Relaxed point defects in CaBa3S4 (Cmmm)

Each is one defect in a periodic cell, named by the atoms that it adds and removes. Nearby atoms may have rearranged, and its site needn't be the most stable one. Unless it was free, the lattice is the bulk crystal's, which may come from another functional.

S in place of one Ca atom (Ba18Ca5S25, charge -4), loosely relaxed in r2SCAN+rVV10:
48
Lattice="-6.2255 4.4092 -8.8082 6.2255 4.4092 -8.8082 0 -8.8184 -8.8082" pbc="T T T"
S 0.009 1.955 -22.562
Ca -0.006 -0.504 -21.823
Ba 3.414 -2.366 -19.662
S 0.001 -2.173 -19.668
Ba -3.445 -2.369 -19.646
S 0.004 2.112 -19.152
S -3.004 0.012 -17.684
S 3.033 0.008 -17.685
Ba 0.001 4.609 -17.558
Ba 0.007 -4.379 -17.545
Ca -0.004 -0.067 -17.535
Ba -3.696 -2.376 -15.529
Ba 3.723 -2.384 -15.539
S 0.001 -1.953 -15.505
Ba -3.056 2.174 -15.524
Ba 3.053 2.171 -15.528
S -0.001 2.087 -15.304
S -0.006 6.507 -15.121
Ba 0.005 -4.236 -13.492
Ca 0.006 -0.029 -13.37
S -3 0.005 -13.346
S 3.018 0.007 -13.347
S -3.188 -4.604 -13.19
S 3.194 -4.607 -13.184
S -3.254 4.307 -13.234
S 3.24 4.303 -13.237
Ba -0.004 4.291 -13.055
S -0.012 -6.632 -11.852
S 0.005 -1.926 -11.302
Ba -3.343 -2.247 -11.22
Ba 3.35 -2.247 -11.225
S -0.001 1.956 -11.019
Ba -3.136 2.157 -11.027
Ba 3.134 2.158 -11.028
Ba 0.005 -4.102 -9.164
Ca 0.001 0.027 -8.952
S -2.98 -0.065 -8.902
S 2.982 -0.065 -8.902
S -2.974 4.213 -8.783
S 2.989 4.216 -8.786
S 0.024 -6.856 -8.444
S 0 -1.986 -6.815
S -0.004 1.926 -6.808
Ba -3.118 2.11 -6.601
Ba 3.109 2.113 -6.601
Ca -0.003 0.016 -4.595
Ba 0.005 -4.062 -4.529
S -0.001 -2.107 -2.3

S in place of one Ca atom (Ba18Ca5S25, charge +1, atomic moments summing to 0.6 μB), loosely relaxed in r2SCAN+rVV10:
48
Lattice="-6.2255 4.4092 -8.8082 6.2255 4.4092 -8.8082 0 -8.8184 -8.8082" pbc="T T T"
Ca -0.029 -0.19 -21.926
Ba 3.03 -2.132 -19.896
S -0.006 2.001 -19.861
Ba -3.094 -2.261 -19.773
S -0.012 -2.083 -19.761
S 5.622 -3.505 -17.653
S 3.579 -4.33 -17.636
S -3.029 0 -17.635
Ca -0.012 0.023 -17.626
S 2.991 -0.015 -17.626
Ba 0.012 4.504 -17.609
S 6.172 -2.453 -15.687
Ba -3.084 -2.237 -15.49
S -0.001 -2.077 -15.409
Ba 3.039 -2.142 -15.37
S 0.002 2.023 -15.442
Ba -3.088 2.205 -15.426
Ba 3.093 2.23 -15.426
S 0 6.603 -15.169
Ba -0.021 -4.36 -13.26
Ba -6.191 -0.077 -13.269
S -2.959 -0.026 -13.261
S -3.269 -4.376 -13.229
S 3.212 -4.414 -13.206
Ca -0.017 0.001 -13.214
S 2.995 0.001 -13.229
Ba 0.004 4.298 -13.16
S -3.291 4.394 -13.198
S 3.293 4.412 -13.182
S -0.001 -2.051 -11.058
Ba 3.192 2.157 -11.056
Ba -3.136 -2.168 -11.02
Ba 3.129 -2.188 -11.002
S 0.051 1.987 -10.966
Ba -3.132 2.197 -10.996
S -0.065 -6.888 -10.773
Ba -0.019 -4.24 -8.846
S -2.969 -0.002 -8.804
Ca 0.013 0.02 -8.809
S 2.991 0.034 -8.801
Ba 0.092 4.333 -8.793
S -2.86 4.394 -8.82
S 0.002 -2.071 -6.645
Ba -3.147 2.22 -6.628
S 0.033 2.039 -6.543
Ba 3.169 2.155 -6.54
Ca 0.002 -0.18 -4.503
S 0.017 -2.26 -2.457

S in place of one Ca atom (Ba18Ca5S25, charge -1, atomic moments summing to 0.6 μB), loosely relaxed in r2SCAN+rVV10:
48
Lattice="-6.2255 4.4092 -8.8082 6.2255 4.4092 -8.8082 0 -8.8184 -8.8082" pbc="T T T"
S 0.022 1.989 -24.002
Ca -0.012 -0.206 -21.908
Ba 3.15 -2.279 -19.819
Ba -3.19 -2.233 -19.803
S -0.02 -2.086 -19.77
S 0.004 2.028 -19.837
S -2.955 0.025 -17.637
Ca 0.001 -0.001 -17.64
S 3.027 -0.029 -17.643
Ba -0.012 4.497 -17.603
S -5.79 -3.066 -17.12
Ba 3.092 -2.271 -15.49
Ba -3.084 -2.205 -15.472
S 0.011 -2.003 -15.47
S 0.005 2.036 -15.439
Ba -3.106 2.204 -15.424
Ba 3.113 2.18 -15.441
S -0.018 6.559 -15.164
Ba -0.017 -4.376 -13.35
S 2.976 -0.039 -13.263
S -3.279 -4.421 -13.232
S 3.251 -4.422 -13.217
S -2.971 -0.024 -13.242
Ca 0.003 -0.02 -13.241
S -3.269 4.384 -13.21
S 3.244 4.356 -13.23
Ba -0.014 4.3 -13.13
S -0.02 -6.615 -11.323
S 0.002 -2.077 -11.072
Ba -3.123 -2.223 -11.038
Ba 3.126 -2.206 -11.042
S -0.017 1.935 -11.003
Ba -3.173 2.183 -11.016
Ba 3.145 2.198 -11.001
Ba 0.03 -4.407 -8.916
S -3.009 -0.025 -8.824
Ca -0.013 -0.02 -8.823
S 2.983 -0.022 -8.82
Ba -0.03 4.331 -8.832
S -3.08 4.37 -8.799
S 2.958 4.37 -8.819
S 0.004 -2.103 -6.68
S -0.025 1.979 -6.649
Ba -3.177 2.174 -6.595
Ba 3.136 2.203 -6.619
Ba -0.009 -4.384 -4.404
Ca -0.012 -0.014 -4.429
S -0.008 -2.196 -2.38

S in place of one Ca atom (Ba18Ca5S25, charge -3, atomic moments summing to 0.7 μB), relaxed in r2SCAN+rVV10:
48
Lattice="-6.2255 4.4092 -8.8082 6.2255 4.4092 -8.8082 0 -8.8184 -8.8082" pbc="T T T"
S 0.002 2.003 -23.499
Ca 0.003 -0.16 -21.858
Ba -3.324 -2.314 -19.698
Ba 3.326 -2.314 -19.699
S 0 -2.077 -19.736
S 0.002 2.06 -19.645
S -2.978 0.029 -17.637
Ca 0.002 -0.02 -17.615
S 2.982 0.03 -17.637
Ba 0.002 4.513 -17.574
Ba -3.363 -2.333 -15.572
Ba 3.367 -2.333 -15.573
S 0.001 -1.972 -15.525
S 0.001 2.064 -15.386
Ba -3.092 2.18 -15.422
Ba 3.094 2.18 -15.423
S 0.002 6.517 -15.144
Ba 0.003 -4.285 -13.453
S -2.967 -0.056 -13.291
S 2.969 -0.056 -13.291
Ca 0.002 -0.036 -13.31
S -3.215 -4.478 -13.188
S 3.219 -4.478 -13.188
S -3.24 4.351 -13.199
S 3.244 4.35 -13.199
Ba 0.002 4.338 -13.064
S 0.001 -6.592 -11.662
S 0.002 -2.03 -11.151
Ba -3.149 -2.231 -11.082
Ba 3.152 -2.232 -11.082
S 0.002 1.916 -11.021
Ba -3.148 2.158 -11.009
Ba 3.15 2.158 -11.009
Ba 0.002 -4.279 -8.931
S -2.984 -0.052 -8.824
S 2.989 -0.052 -8.824
Ca 0.002 0.02 -8.84
S -2.956 4.238 -8.816
S 2.958 4.239 -8.817
Ba 0.001 4.394 -8.812
S 0.002 -7.19 -8.71
S 0.001 -2.06 -6.652
S 0.002 1.956 -6.717
Ba -3.148 2.172 -6.583
Ba 3.151 2.172 -6.585
Ca 0.002 -0.006 -4.478
Ba 0.001 -4.337 -4.354
S 0.002 -2.15 -2.289

Ba in place of one S atom (Ba19Ca6S23, charge +2), loosely relaxed in r2SCAN+rVV10:
48
Lattice="-6.2255 4.4092 -8.8082 6.2255 4.4092 -8.8082 0 -8.8184 -8.8082" pbc="T T T"
Ba 0.012 0.51 -24.315
Ca -0.001 -0.109 -21.126
Ba -3.12 -2.136 -19.829
Ba 3.128 -2.136 -19.826
S 0.002 2.109 -19.623
S 0.006 -2.203 -19.514
S -2.973 0.062 -17.653
S 2.979 0.066 -17.651
S -3.633 -4.336 -17.554
S 3.651 -4.332 -17.552
Ba 0.003 4.441 -17.584
Ca 0.004 0.108 -17.419
Ba -3.022 -2.075 -15.445
Ba 3.027 -2.07 -15.448
S 0.001 -1.935 -15.405
Ba -3.103 2.255 -15.412
Ba 3.11 2.258 -15.41
S 0.005 2.075 -15.336
S 0.002 6.413 -15.227
S -3.582 -4.31 -13.309
Ba 0.013 -4.258 -13.297
S 3.578 -4.311 -13.308
S -2.97 0.049 -13.216
Ca 0.005 0.069 -13.197
S 2.972 0.052 -13.215
S -3.288 4.439 -13.154
S 3.295 4.439 -13.153
Ba 0.005 4.314 -13.084
S 0.004 -6.558 -11.309
S 0.003 -2.004 -11.111
Ba -3.111 -2.124 -11.016
Ba 3.117 -2.121 -11.015
Ba -3.1 2.196 -11.009
Ba 3.102 2.203 -11.005
S -0.001 2.068 -10.889
Ba 0.004 -4.224 -8.912
S -2.962 0.042 -8.806
Ca 0.003 0.025 -8.826
S 2.965 0.041 -8.806
Ba -0.013 4.35 -8.719
S 0.002 -1.992 -6.685
S 0.006 2.114 -6.612
Ba -3.123 2.16 -6.573
Ba 3.131 2.164 -6.578
Ca 0.005 0.023 -4.667
Ba 0.004 -4.38 -4.473
S 0.001 -2.203 -2.431
Ca 0.006 0.012 -1.072

Ba in place of one S atom (Ba19Ca6S23, charge +4), relaxed in r2SCAN+rVV10:
48
Lattice="-6.2255 4.4092 -8.8082 6.2255 4.4092 -8.8082 0 -8.8184 -8.8082" pbc="T T T"
Ba -0.003 0.394 -24.274
Ca -0.037 -0.177 -21.061
Ba 3.11 -2.125 -19.859
Ba -3.121 -2.174 -19.811
S -0.004 2.09 -19.654
S -0.008 -2.244 -19.459
S -3.034 0.034 -17.632
S 3.04 0.042 -17.637
Ba 0.006 4.409 -17.582
S -3.788 -4.294 -17.51
S 3.685 -4.302 -17.526
Ca 0.006 0.094 -17.425
Ba 2.927 -2.029 -15.45
Ba -2.883 -2.055 -15.448
S 0.023 -2.046 -15.429
Ba -3.099 2.261 -15.404
Ba 3.108 2.267 -15.404
S 0.005 2.024 -15.336
S -0.001 6.41 -15.239
S -3.729 -4.255 -13.36
Ba 0.087 -4.326 -13.297
S 3.637 -4.277 -13.346
S -3.016 0.02 -13.233
S 3.037 0.014 -13.233
Ca 0.005 0.073 -13.167
Ba 0.002 4.29 -13.083
S -3.307 4.429 -13.142
S 3.308 4.438 -13.145
S -0.009 -6.531 -11.236
S 0.001 -2.021 -11.137
Ba -3.115 -2.136 -11.018
Ba 3.116 -2.13 -11.001
Ba -3.097 2.193 -10.991
Ba 3.109 2.175 -11.017
S 0.006 2.02 -10.915
Ba 0.004 -4.164 -9.025
S -2.957 0.03 -8.806
Ca 0 0.005 -8.829
S 2.957 0.034 -8.807
Ba 0.133 4.268 -8.739
S 0.004 -2.109 -6.683
S 0.003 2.082 -6.598
Ba 3.124 2.121 -6.57
Ba -3.109 2.152 -6.581
Ca 0.002 -0.033 -4.687
Ba 0.015 -4.389 -4.426
S 0.004 -2.252 -2.474
Ca -0.04 -0.029 -1.132

Ba in place of one S atom (Ba19Ca6S23, charge -2), relaxed in r2SCAN+rVV10:
48
Lattice="-6.2255 4.4092 -8.8082 6.2255 4.4092 -8.8082 0 -8.8184 -8.8082" pbc="T T T"
Ba 0.051 2.013 -24.251
Ca -0.012 -0.138 -21.674
Ba -3.157 -2.208 -19.767
Ba 3.152 -2.207 -19.769
S -0.001 -2.115 -19.756
S 0.003 2.032 -19.786
S -2.852 0.033 -17.655
S 2.878 0.028 -17.652
Ba 0.005 4.394 -17.652
Ba 0 -4.423 -17.581
Ca 0.013 0.035 -17.573
Ba 3.124 -2.154 -15.429
Ba -3.054 -2.119 -15.421
S 0.021 -2.053 -15.391
S 0.001 2.095 -15.404
Ba -3.15 2.16 -15.425
Ba 3.15 2.156 -15.428
S -0.005 6.973 -15.416
S -3.25 -4.422 -13.19
Ba 0.003 -4.396 -13.175
S 3.24 -4.439 -13.18
S -2.87 0.019 -13.194
Ca 0.01 0.013 -13.193
S 2.883 0.009 -13.211
S -3.218 4.419 -13.221
Ba 0.003 4.412 -13.229
S 3.223 4.418 -13.225
S -0.003 -6.83 -11.074
Ba 3.1 2.174 -11.053
Ba -3.115 -2.187 -11.027
Ba 3.12 -2.19 -11.033
S 0.003 -2.033 -10.979
S -0.002 2.088 -11.005
Ba -3.107 2.186 -11.042
Ba 0.008 -4.393 -8.752
S -3.001 0.017 -8.799
Ca 0.003 -0.002 -8.805
S 3.008 0.013 -8.801
S -3.276 4.387 -8.818
S 3.251 4.365 -8.843
S 0 -1.942 -6.63
S -0.002 2.073 -6.607
Ba -3.137 2.236 -6.6
Ba 3.128 2.233 -6.602
Ba 0.005 -4.407 -4.487
Ca 0.002 0.005 -4.481
S -0.002 -2.099 -2.312
Ca -0.024 -0.173 -0.371

Ba in place of one S atom (Ba19Ca6S23, charge -4), relaxed in r2SCAN+rVV10:
48
Lattice="-6.2255 4.4092 -8.8082 6.2255 4.4092 -8.8082 0 -8.8184 -8.8082" pbc="T T T"
Ba 0.055 1.927 -24.224
Ca -0.018 -0.048 -21.614
Ba -3.168 -2.221 -19.782
Ba 3.115 -2.221 -19.791
S -0.022 -2.067 -19.737
S -0.005 2.062 -19.696
S -2.86 0.025 -17.652
S 2.881 0.021 -17.651
Ba -0.021 -4.412 -17.603
Ba 0.006 4.443 -17.582
Ca 0.007 0.036 -17.544
Ba -3.049 -2.147 -15.438
Ba 3.124 -2.142 -15.428
S 0.037 -2.024 -15.394
Ba -3.147 2.145 -15.42
S -0.01 2.088 -15.391
Ba 3.13 2.17 -15.425
S 0.001 6.982 -15.406
S -3.273 -4.422 -13.166
Ba -0.018 -4.374 -13.231
S 3.218 -4.43 -13.176
S -2.86 0.004 -13.207
Ca 0.009 0.01 -13.193
S 2.898 0.012 -13.207
S -3.215 4.412 -13.236
Ba 0.022 4.433 -13.201
S 3.224 4.419 -13.237
S -0.028 -6.823 -11.195
Ba -3.112 -2.185 -11.022
Ba 3.116 -2.181 -11.025
S 0.007 -2.048 -10.994
S 0.008 2.021 -10.991
Ba -3.09 2.181 -11.038
Ba 3.114 2.19 -11.043
S -3.246 4.379 -8.851
S -2.999 0.007 -8.803
Ca 0.001 -0.002 -8.818
S 3.002 0.01 -8.795
S 3.254 4.384 -8.829
Ba 0.009 -4.506 -8.74
S -0.012 -1.968 -6.644
S 0.019 2.057 -6.622
Ba -3.124 2.244 -6.607
Ba 3.142 2.233 -6.603
Ba 0.005 -4.466 -4.496
Ca 0.005 -0.004 -4.501
S 0.009 -2.082 -2.315
Ca 0.007 -0.07 -0.408

Ba in place of one S atom (Ba19Ca6S23, charge +3, atomic moments summing to 0.2 μB), relaxed in r2SCAN+rVV10:
48
Lattice="-6.2255 4.4092 -8.8082 6.2255 4.4092 -8.8082 0 -8.8184 -8.8082" pbc="T T T"
Ba 0.011 0.454 -24.305
Ca -0.004 -0.145 -21.096
Ba -3.116 -2.134 -19.832
Ba 3.121 -2.129 -19.836
S 0.001 2.109 -19.661
S 0.003 -2.217 -19.488
S -2.987 0.069 -17.65
S 2.993 0.071 -17.652
Ba 0.004 4.428 -17.593
S -3.693 -4.304 -17.535
S 3.701 -4.301 -17.536
Ca 0.003 0.109 -17.429
Ba -2.969 -2.016 -15.445
S 0.006 -1.995 -15.417
Ba 2.983 -2.014 -15.449
Ba -3.103 2.277 -15.408
Ba 3.109 2.277 -15.408
S 0.004 2.054 -15.341
S 0.002 6.397 -15.236
S -3.647 -4.269 -13.334
Ba 0.027 -4.276 -13.286
S 3.632 -4.272 -13.331
S -2.984 0.052 -13.22
Ca 0.005 0.075 -13.174
S 2.989 0.052 -13.219
Ba 0.003 4.299 -13.085
S -3.296 4.447 -13.147
S 3.301 4.446 -13.146
S 0.002 -6.536 -11.259
S 0.003 -2.005 -11.103
Ba -3.106 -2.115 -11.012
Ba 3.112 -2.112 -11.008
Ba -3.102 2.201 -11.005
Ba 3.107 2.203 -11.004
S 0.003 2.051 -10.894
Ba 0.003 -4.22 -8.925
S -2.963 0.049 -8.805
Ca 0.002 0.018 -8.825
S 2.967 0.049 -8.805
Ba -0.003 4.318 -8.722
S 0.003 -2.02 -6.686
S 0.004 2.116 -6.593
Ba -3.121 2.158 -6.571
Ba 3.129 2.158 -6.576
Ca 0.004 0 -4.676
Ba 0.003 -4.398 -4.475
S 0.003 -2.215 -2.469
Ca 0.002 -0.009 -1.108

Ba in place of one S atom (Ba19Ca6S23, charge -1, atomic moments summing to 0.5 μB), loosely relaxed in r2SCAN+rVV10:
48
Lattice="-6.2255 4.4092 -8.8082 6.2255 4.4092 -8.8082 0 -8.8184 -8.8082" pbc="T T T"
Ba 0.1 1.843 -24.24
Ca -0.033 -0.174 -21.588
Ba -3.164 -2.214 -19.781
Ba 3.151 -2.204 -19.791
S -0.005 -2.136 -19.713
S 0.003 2.034 -19.746
S -2.878 0.025 -17.663
S 2.911 0.02 -17.654
Ca 0.019 0.052 -17.565
Ba 0 4.402 -17.644
Ba 3.091 -2.154 -15.437
Ba -2.956 -2.101 -15.424
S 0.048 -2.046 -15.388
S 0.001 2.092 -15.406
Ba -3.152 2.163 -15.423
Ba 3.149 2.164 -15.425
S -0.01 7.017 -15.419
S -3.318 -4.378 -13.204
Ba 0.003 -4.399 -13.176
S 3.276 -4.415 -13.181
S -2.862 0.018 -13.189
Ca 0.018 0.031 -13.172
S 2.891 0.001 -13.212
S -3.218 4.423 -13.228
Ba -0.001 4.406 -13.231
S 3.214 4.424 -13.231
S -0.007 -6.806 -11.111
Ba 3.095 2.171 -11.063
Ba -3.116 -2.176 -11.011
Ba 3.122 -2.178 -11.021
S 0.004 -2.053 -10.976
S -0.006 2.087 -11.006
Ba -3.11 2.19 -11.042
S 3.257 4.374 -8.855
Ba 0.012 -4.379 -8.753
S -3.005 0.029 -8.793
Ca -0.001 0.004 -8.801
S 3.004 0.022 -8.795
S -3.311 4.409 -8.817
Ba 0 4.369 -8.775
S -0.002 -1.946 -6.633
S -0.006 2.078 -6.602
Ba -3.148 2.25 -6.599
Ba 3.13 2.243 -6.604
Ba 0.013 -4.415 -4.494
Ca -0.002 0.011 -4.505
S -0.008 -2.114 -2.341
Ca -0.044 -0.186 -0.433

Ba in place of one S atom (Ba19Ca6S23, charge -3, atomic moments summing to 0.4 μB), loosely relaxed in r2SCAN+rVV10:
48
Lattice="-6.2255 4.4092 -8.8082 6.2255 4.4092 -8.8082 0 -8.8184 -8.8082" pbc="T T T"
Ba 0.016 1.938 -24.334
Ca 0.006 -0.043 -21.631
Ba -3.149 -2.212 -19.781
Ba 3.142 -2.213 -19.786
S -0.001 -2.106 -19.755
S -0.001 2.064 -19.675
S 2.875 0.018 -17.655
Ba 0 -4.412 -17.585
S -2.859 0.015 -17.647
Ca 0.007 0.043 -17.556
Ba 0.002 4.438 -17.592
Ba -3.076 -2.158 -15.416
Ba 3.1 -2.17 -15.425
S 0.009 -2.032 -15.399
S 0.005 2.088 -15.391
Ba 3.157 2.15 -15.425
Ba -3.144 2.156 -15.423
S 0.002 6.978 -15.419
S -3.214 -4.434 -13.174
Ba 0.002 -4.377 -13.214
S 3.213 -4.43 -13.175
S -2.875 0.01 -13.197
Ca 0.004 0.021 -13.188
S 2.882 0.001 -13.204
S -3.217 4.413 -13.222
Ba 0.009 4.438 -13.218
S 3.229 4.41 -13.23
S -0.002 -6.814 -11.166
Ba -3.116 -2.189 -11.023
Ba 3.119 -2.192 -11.016
S 0.001 -2.007 -11.003
S -0.001 2.069 -10.985
Ba -3.108 2.186 -11.036
Ba 3.109 2.177 -11.044
Ba 0.009 -4.426 -8.816
S -2.995 0.01 -8.795
Ca -0.002 -0.003 -8.811
S 2.999 0.015 -8.797
S -3.254 4.385 -8.82
S 3.248 4.381 -8.835
S 0.007 -1.968 -6.634
S 0.006 2.055 -6.613
Ba -3.124 2.232 -6.598
Ba 3.135 2.233 -6.596
Ba 0.002 -4.472 -4.468
Ca 0.003 -0.007 -4.49
S 0.001 -2.097 -2.307
Ca -0.009 -0.105 -0.399

Ca in place of one S atom (Ba18Ca7S23, charge +2), relaxed in r2SCAN+rVV10:
48
Lattice="-6.2255 4.4092 -8.8082 6.2255 4.4092 -8.8082 0 -8.8184 -8.8082" pbc="T T T"
Ca -0.241 -0.045 -21.323
Ba 3.026 -2.123 -19.893
Ba -3.21 -2.185 -19.777
S -0.025 2.114 -19.669
S -0.084 -2.116 -19.613
S 3.013 0.023 -17.647
S -2.962 0.078 -17.637
Ba -0.006 4.461 -17.587
S -3.589 -4.335 -17.5
Ca 0.059 0.083 -17.489
Ca -5.342 -4.031 -15.43
Ba 3.235 -2.177 -15.448
S 0.134 -2.025 -15.423
Ba -2.821 -1.926 -15.424
S 0.004 2.081 -15.368
Ba 3.114 2.224 -15.431
Ba -3.11 2.293 -15.407
S -0.006 6.698 -15.313
S -3.57 -4.288 -13.348
Ba 0.031 -4.317 -13.263
Ba -6.202 -0.013 -13.252
S 3.008 -0.003 -13.258
S 3.23 -4.361 -13.151
S -2.954 0.074 -13.19
Ca 0.046 0.066 -13.175
Ba -0.017 4.387 -13.155
S 3.247 4.423 -13.202
S -3.258 4.467 -13.185
S -0.088 -6.665 -11.217
S -0.029 -2.019 -11.058
Ba 3.065 2.176 -11.066
Ba -3.125 -2.15 -11.015
Ba 3.066 -2.106 -10.975
S -0.029 2.066 -10.965
Ba -3.128 2.244 -10.997
Ba 0.012 -4.335 -8.885
S 3.25 4.447 -8.894
S -2.99 0.029 -8.83
Ca 0.005 0.012 -8.83
S 2.971 0.079 -8.785
Ba 0.047 4.379 -8.761
S 0.002 -2.05 -6.66
Ba -3.026 2.093 -6.6
S 0.015 2.082 -6.617
Ba 3.127 2.265 -6.59
Ca 0.009 -0.005 -4.574
S -0.021 -2.122 -2.379
Ca -0.234 0.003 -0.755

Ca in place of one S atom (Ba18Ca7S23, charge +4), loosely relaxed in r2SCAN+rVV10:
48
Lattice="-6.2255 4.4092 -8.8082 6.2255 4.4092 -8.8082 0 -8.8184 -8.8082" pbc="T T T"
Ca 0.188 0.059 -24.302
Ca -0.188 -0.13 -21.059
Ba 3.065 -2.028 -19.929
Ba -3.163 -2.202 -19.757
S -0.023 2.113 -19.622
S -0.043 -2.231 -19.461
S 3.034 0.075 -17.66
S -3.025 0.051 -17.636
Ba 0.016 4.425 -17.589
S 3.699 -4.262 -17.478
S -4.045 -4.215 -17.406
Ca 0.024 0.107 -17.42
Ba -2.85 -2.025 -15.443
S 0.096 -2.026 -15.438
Ba 3.054 -1.981 -15.449
Ba -3.093 2.279 -15.402
Ba 3.11 2.289 -15.402
S 0.011 2.037 -15.328
S 0.005 6.353 -15.221
S -4.032 -4.154 -13.5
S 3.565 -4.269 -13.357
Ba 0.289 -4.284 -13.322
Ba -6.18 0.014 -13.221
S 3.055 0.042 -13.218
S -2.984 0.061 -13.216
Ca 0.017 0.091 -13.161
Ba -0.003 4.283 -13.06
S -3.305 4.444 -13.128
S 3.318 4.474 -13.133
S -0.056 -6.474 -11.299
S -0.014 -2.014 -11.141
Ba -3.135 -2.125 -11.049
Ba 3.104 -2.095 -10.978
Ba -3.106 2.234 -10.959
Ba 3.119 2.188 -11.024
S 0.007 2.043 -10.886
Ba 0.003 -4.174 -9.024
S -2.959 0.044 -8.811
Ca 0.002 0.021 -8.827
S 2.951 0.064 -8.801
Ba 0.371 4.307 -8.734
S 0.007 -2.103 -6.681
S 0.015 2.113 -6.613
Ba 3.169 2.129 -6.556
Ba -3.079 2.17 -6.587
Ca 0.017 -0.013 -4.696
S 0.01 -2.218 -2.474
Ca -0.158 0.049 -1.166

Ca in place of one S atom (Ba18Ca7S23, charge +3, atomic moments summing to 0.2 μB), relaxed in r2SCAN+rVV10:
48
Lattice="-6.2255 4.4092 -8.8082 6.2255 4.4092 -8.8082 0 -8.8184 -8.8082" pbc="T T T"
Ca 0.804 0.31 -24.237
Ca -0.229 -0.109 -21.248
Ba 3.035 -2.112 -19.894
Ba -3.202 -2.184 -19.78
S -0.028 2.107 -19.691
S -0.076 -2.152 -19.559
S 3.346 -4.342 -17.661
S 3.025 0.031 -17.648
S -2.996 0.065 -17.631
Ba -0.007 4.443 -17.587
S -3.714 -4.295 -17.485
Ca 0.057 0.093 -17.479
Ba 3.181 -2.134 -15.449
S 0.141 -2.017 -15.415
Ba -2.793 -1.945 -15.429
S 0.002 2.073 -15.368
Ba 3.109 2.237 -15.424
Ba -3.111 2.294 -15.408
S -0.014 6.659 -15.301
S -3.686 -4.249 -13.369
Ba 0.092 -4.321 -13.263
S 3.025 0.003 -13.253
S 3.311 -4.335 -13.193
Ba -6.201 0.018 -13.244
S -2.979 0.065 -13.203
Ca 0.045 0.076 -13.172
S 3.259 4.436 -13.189
S -3.267 4.466 -13.174
Ba -0.016 4.366 -13.147
S -0.082 -6.634 -11.201
S -0.027 -2.016 -11.073
Ba 3.066 2.178 -11.063
Ba -3.132 -2.136 -11.016
Ba 3.075 -2.101 -10.973
S -0.025 2.065 -10.954
Ba -3.122 2.24 -10.998
Ba 0.006 -4.258 -8.93
S -2.987 0.036 -8.827
Ca 0.006 0.019 -8.828
S 2.966 0.079 -8.79
Ba 0.123 4.351 -8.754
S 0 -2.063 -6.664
Ba -3.029 2.094 -6.598
S 0.014 2.089 -6.606
Ba 3.134 2.24 -6.586
Ca 0.013 -0.006 -4.595
S -0.018 -2.153 -2.416
Ca -0.219 -0.031 -0.85
